Relaxed surfaces of Ag2SeCl6 (R-3)

Miller indices refer to the conventional cell with roughly a = 6.8 Å, c = 18.1 Å. A slab's termination, or an adsorbate's site, needn't be the most stable one. Unless it was free, the lattice is the bulk crystal's, which may come from another functional.

A (0001) slab (4 Ag, 12 Cl and 2 Se atoms), relaxed in r2SCAN with the first 8 atoms held:
18
Lattice="6.564 0 0 -3.282 5.6846 0 0 0 22.7242" pbc="T T F"
Ag 0 3.79 9.331
Cl 4.595 0.243 9.982
Cl 1.195 1.583 9.982
Cl 4.055 3.858 9.982
Cl -1.195 2.207 12.742
Cl 1.969 3.546 12.742
Cl -0.773 5.616 12.742
Ag 0 0 13.393
Cl -0.786 1.815 7.162
Cl 2.103 4.097 7.162
Cl -1.317 5.458 7.162
Ag 3.282 1.895 8.016
Se 0 0 8.54
Se 0 3.79 14.184
Ag 3.282 1.895 14.708
Cl 0.786 1.975 15.562
Cl -1.965 4.017 15.562
Cl 1.179 5.378 15.562

A (0001) slab (4 Ag, 12 Cl and 2 Se atoms), relaxed in r2SCAN with the first 9 atoms held:
18
Lattice="6.564 0 0 -3.282 5.6846 0 0 0 22.7242" pbc="T T F"
Cl -0.786 1.815 5.912
Cl 2.103 4.097 5.912
Cl -1.317 5.458 5.912
Ag 3.282 1.895 6.766
Se 0 0 7.29
Ag 0 3.79 8.081
Cl 4.595 0.243 8.732
Cl 1.195 1.583 8.732
Cl 4.055 3.858 8.732
Cl -1.153 2.195 11.745
Cl 1.957 3.588 11.745
Cl -0.804 5.586 11.745
Ag 0 0 12.553
Se 0 3.79 13.189
Ag 3.282 1.895 13.636
Cl 0.81 1.989 14.582
Cl -1.964 3.989 14.582
Cl 1.154 5.392 14.582

A (0001) slab with H added as an adsorbate (4 Ag, 12 Cl, 1 H and 2 Se atoms), relaxed in r2SCAN with the first 9 atoms held:
19
Lattice="6.564 0 0 -3.282 5.6846 0 0 0 22.7242" pbc="T T F"
Cl -0.786 1.815 5.912
Cl 2.103 4.097 5.912
Cl -1.317 5.458 5.912
Ag 3.282 1.895 6.766
Se 0 0 7.29
Ag 0 3.79 8.081
Cl 4.595 0.243 8.732
Cl 1.195 1.583 8.732
Cl 4.055 3.858 8.732
Cl 1.793 3.571 11.564
Cl -0.872 5.457 11.979
Cl 5.561 1.459 13.156
Se 0.775 4.537 13.217
Ag -1.512 3.501 14.433
Ag 1.022 1.218 14.563
Cl 2.519 3.461 14.906
Cl -0.567 5.452 15.686
H 4.663 0.819 16.385
Cl 5.6 1.582 16.863

A (0001) slab (4 Ag, 12 Cl and 2 Se atoms), relaxed in RPBE with the first 8 atoms held:
18
Lattice="6.564 0 0 -3.282 5.6846 0 0 0 22.7308" pbc="T T F"
Ag 0 3.79 9.679
Cl 4.595 0.285 9.989
Cl 1.232 1.563 9.989
Cl 4.02 3.837 9.989
Cl -1.232 2.227 12.742
Cl 1.969 3.505 12.742
Cl -0.738 5.638 12.742
Ag 0 0 13.052
Cl -0.744 1.817 7.04
Cl 2.08 4.132 7.04
Cl -1.336 5.42 7.04
Ag 3.282 1.895 7.211
Se 0 0 8.53
Se 0 3.79 14.201
Ag 3.282 1.895 15.52
Cl 0.744 1.972 15.691
Cl -1.946 4.054 15.691
Cl 1.202 5.343 15.691

A (0001) slab (4 Ag, 12 Cl and 2 Se atoms), relaxed in RPBE with the first 9 atoms held:
18
Lattice="6.564 0 0 -3.282 5.6846 0 0 0 22.7308" pbc="T T F"
Cl -0.744 1.817 5.79
Cl 2.08 4.132 5.79
Cl -1.336 5.42 5.79
Ag 3.282 1.895 5.961
Se 0 0 7.28
Ag 0 3.79 8.429
Cl 4.595 0.285 8.739
Cl 1.232 1.563 8.739
Cl 4.02 3.837 8.739
Cl -1.198 2.233 13.238
Cl 1.947 3.53 13.238
Cl -0.749 5.606 13.238
Ag 0 0 13.339
Se 0 3.79 14.724
Ag 3.282 1.895 16.021
Cl 0.75 1.978 16.199
Cl -1.944 4.046 16.199
Cl 1.194 5.345 16.199

A (0001) slab with H added as an adsorbate (4 Ag, 12 Cl, 1 H and 2 Se atoms, net moment 1 μB), relaxed in RPBE with the first 9 atoms held:
19
Lattice="6.564 0 0 -3.282 5.6846 0 0 0 22.7308" pbc="T T F"
Cl -0.744 1.817 5.79
Cl 2.08 4.132 5.79
Cl -1.336 5.42 5.79
Ag 3.282 1.895 5.961
Se 0 0 7.28
Ag 0 3.79 8.429
Cl 4.595 0.285 8.739
Cl 1.232 1.563 8.739
Cl 4.02 3.837 8.739
Cl -1.086 2.379 13.154
Cl 2.012 3.622 13.155
Cl -0.616 5.682 13.157
Ag 0.102 0.105 13.271
Se 0.106 3.896 14.878
H 0.103 0.111 14.974
Ag 3.386 2.002 14.996
Cl 1.019 2.234 16.293
Cl -1.79 3.939 16.29
Cl 1.092 5.519 16.291

A (0001) slab with H added as an adsorbate (4 Ag, 12 Cl, 1 H and 2 Se atoms), relaxed in RPBE with the first 9 atoms held:
19
Lattice="6.564 0 0 -3.282 5.6846 0 0 0 22.7308" pbc="T T F"
Cl -0.744 1.817 5.79
Cl 2.08 4.132 5.79
Cl -1.336 5.42 5.79
Ag 3.282 1.895 5.961
Se 0 0 7.28
Ag 0 3.79 8.429
Cl 4.595 0.285 8.739
Cl 1.232 1.563 8.739
Cl 4.02 3.837 8.739
Cl 1.12 4.059 12.752
Cl 4.842 2.433 13.404
Ag 2.931 5.379 13.809
Cl 1.79 0.47 14.711
Se -0.123 3.407 14.755
Cl 1.656 4.413 16.31
Ag 2.807 2.088 16.484
Cl -1.265 2.732 16.845
H -1.141 4.977 18.15
Cl 2.112 0.406 18.823

A (0001) slab (4 Ag, 12 Cl and 2 Se atoms), relaxed in r2SCAN+D4 with the first 9 atoms held:
18
Lattice="6.621 0 0 -3.3105 5.734 0 0 0 22.7753" pbc="T T F"
Cl -0.815 1.812 5.936
Cl 2.148 4.122 5.936
Cl -1.333 5.534 5.936
Ag 3.311 1.911 6.865
Se 0 0 7.301
Ag 0 3.823 8.01
Cl 4.642 0.217 8.73
Cl 1.178 1.605 8.73
Cl 4.112 3.911 8.73
Cl -1.149 2.212 11.563
Cl 1.97 3.633 11.563
Cl -0.82 5.624 11.563
Ag 0 0 12.292
Se 0 3.823 13.009
Ag 3.311 1.911 13.385
Cl 0.829 2.015 14.367
Cl -1.98 4.008 14.367
Cl 1.151 5.445 14.367

A (0001) slab with H added as an adsorbate (4 Ag, 12 Cl, 1 H and 2 Se atoms), relaxed in r2SCAN+D4 with the first 9 atoms held:
19
Lattice="6.621 0 0 -3.3105 5.734 0 0 0 22.7753" pbc="T T F"
Cl -0.815 1.812 5.936
Cl 2.148 4.122 5.936
Cl -1.333 5.534 5.936
Ag 3.311 1.911 6.865
Se 0 0 7.301
Ag 0 3.823 8.01
Cl 4.642 0.217 8.73
Cl 1.178 1.605 8.73
Cl 4.112 3.911 8.73
Ag 3.318 5.718 11.543
Cl -0.984 2.188 11.636
Cl 1.867 3.787 11.627
Cl -0.902 5.465 11.638
Ag 3.295 1.915 12.292
Se -0.007 3.795 14.348
Cl 4.427 0.063 14.647
Cl 1.206 1.823 14.605
Cl 4.295 3.769 14.602
H -0.026 3.768 15.817

A (0001) slab with H added as an adsorbate (4 Ag, 12 Cl, 1 H and 2 Se atoms, net moment 1 μB), relaxed in r2SCAN+D4 with the first 9 atoms held:
19
Lattice="6.621 0 0 -3.3105 5.734 0 0 0 22.7753" pbc="T T F"
Cl -0.815 1.812 5.936
Cl 2.148 4.122 5.936
Cl -1.333 5.534 5.936
Ag 3.311 1.911 6.865
Se 0 0 7.301
Ag 0 3.823 8.01
Cl 4.642 0.217 8.73
Cl 1.178 1.605 8.73
Cl 4.112 3.911 8.73
Ag -3.256 5.694 11.525
Cl 2.51 0.076 11.65
Cl -1.1 2.191 11.616
Cl 2.046 3.566 11.579
Se 0.217 3.668 13.156
Ag 3.396 1.852 13.36
Cl 1.383 5.163 14.458
Cl -1.707 3.69 14.623
H 1.619 0.048 15.144
Cl 1.645 1.332 15.41

A (0001) slab (4 Ag, 12 Cl and 2 Se atoms), relaxed in RPBE with the first 8 atoms held:
18
Lattice="6.621 0 0 -3.3105 5.734 0 0 0 22.7893" pbc="T T F"
Ag 0 3.823 9.644
Cl 4.643 0.264 9.994
Cl 1.218 1.581 9.994
Cl 4.071 3.889 9.994
Cl -1.218 2.242 12.795
Cl 1.978 3.558 12.795
Cl -0.76 5.668 12.795
Ag 0 0 13.145
Cl -0.767 1.818 7.059
Cl 2.119 4.161 7.059
Cl -1.353 5.489 7.059
Ag 3.311 1.911 7.229
Se 0 0 8.546
Se 0 3.823 14.243
Ag 3.311 1.911 15.56
Cl 0.767 2.005 15.731
Cl -1.958 4.068 15.731
Cl 1.191 5.395 15.731

A (0001) slab (4 Ag, 12 Cl and 2 Se atoms), relaxed in RPBE with the first 9 atoms held:
18
Lattice="6.621 0 0 -3.3105 5.734 0 0 0 22.7893" pbc="T T F"
Cl -0.767 1.818 5.809
Cl 2.119 4.161 5.809
Cl -1.353 5.489 5.809
Ag 3.311 1.911 5.979
Se 0 0 7.296
Ag 0 3.823 8.394
Cl 4.643 0.264 8.744
Cl 1.218 1.581 8.744
Cl 4.071 3.889 8.744
Cl -1.187 2.247 13.213
Cl 1.958 3.583 13.213
Cl -0.771 5.639 13.213
Ag 0 0 13.324
Se 0 3.823 14.694
Ag 3.311 1.911 15.938
Cl 0.773 2.014 16.162
Cl -1.953 4.057 16.162
Cl 1.18 5.396 16.162

A (0001) slab with H added as an adsorbate (4 Ag, 12 Cl, 1 H and 2 Se atoms), relaxed in RPBE with the first 9 atoms held:
19
Lattice="6.621 0 0 -3.3105 5.734 0 0 0 22.7893" pbc="T T F"
Cl -0.767 1.818 5.809
Cl 2.119 4.161 5.809
Cl -1.353 5.489 5.809
Ag 3.311 1.911 5.979
Se 0 0 7.296
Ag 0 3.823 8.394
Cl 4.643 0.264 8.744
Cl 1.218 1.581 8.744
Cl 4.071 3.889 8.744
Cl 2.009 3.898 12.82
Cl -0.949 2.457 13.18
Se 0.679 3.381 14.472
Cl 2.456 0.356 14.841
Ag 0.293 0.756 16.008
Ag 3.885 1.698 16.32
Cl 2.438 4.18 16.261
Cl -0.733 2.558 17.413
H -0.626 4.732 18.933
Cl 2.579 0.204 19.398
